Relaxed point defects in Ba2YNbO6 (Fm-3m)

Each is one defect in a periodic cell, named by the atoms that it adds and removes. Nearby atoms may have rearranged, and its site needn't be the most stable one. Unless it was free, the lattice is the bulk crystal's, which may come from another functional.

One O vacancy (Ba12Nb6O35Y6), relaxed in r2SCAN:
59
Lattice="8.46 4.23 -4.23 4.23 -8.46 -4.23 -16.92 21.15 4.23" pbc="T T T"
O 8.667 -0.023 -6.463
Ba 6.383 2.095 -6.348
O 8.357 -4.224 -6.217
O 6.275 0.141 -4.358
O 2.033 4.357 -4.357
O 4.248 -6.491 -4.246
Y 4.289 -4.226 -4.226
O 4.431 -1.999 -4.225
Nb 4.276 -0.001 -4.231
O 4.127 1.987 -4.236
Nb 0.057 4.233 -4.233
Y 4.276 4.231 -4.231
O -0.104 6.22 -4.228
O 4.441 6.457 -4.232
Y 0.055 8.456 -4.243
O 0.207 10.693 -4.207
O 2.292 -0.151 -4.119
O 2.3 8.309 -4.075
O -1.93 12.535 -4.079
O 6.499 4.016 -4.016
O 0.182 4.235 -2.234
O -4.029 8.455 -2.231
O 0.211 12.692 -2.227
O -4 16.947 -2.237
Ba 2.165 -2.133 -2.113
Ba -2.081 2.14 -2.14
Ba 2.172 2.145 -2.145
Ba -2.06 6.346 -2.119
Ba 2.165 6.347 -2.1
Ba -6.29 10.579 -2.116
Ba -2.065 10.56 -2.117
Ba -6.305 14.789 -2.099
Ba -2.076 14.833 -2.143
Ba -6.307 19.038 -2.095
O 0.018 0.016 -1.969
O -4.317 4.223 -1.995
O -0.069 8.449 -1.996
O -4.334 12.688 -1.99
O -2.175 4.33 -0.149
O -6.405 8.609 -0.1
O -6.415 17.048 -0.141
Nb 0.025 0.013 -0.013
Nb -4.174 4.219 0.003
O -4.302 6.213 0.025
Nb -8.404 8.457 0.011
Y -4.171 8.456 -0.004
O -8.547 10.455 0.007
O -4.048 10.694 -0.005
Y -8.408 12.691 -0.001
O -8.295 14.919 -0.005
Nb -8.414 16.921 0.001
O -8.529 18.916 0.011
Y -8.405 21.163 0.004
O -8.23 23.387 -0.027
O -6.187 12.541 0.149
O -10.398 16.809 0.151
O -12.525 21.155 2.001
Ba -10.525 14.803 2.133
O -12.762 16.895 2.247
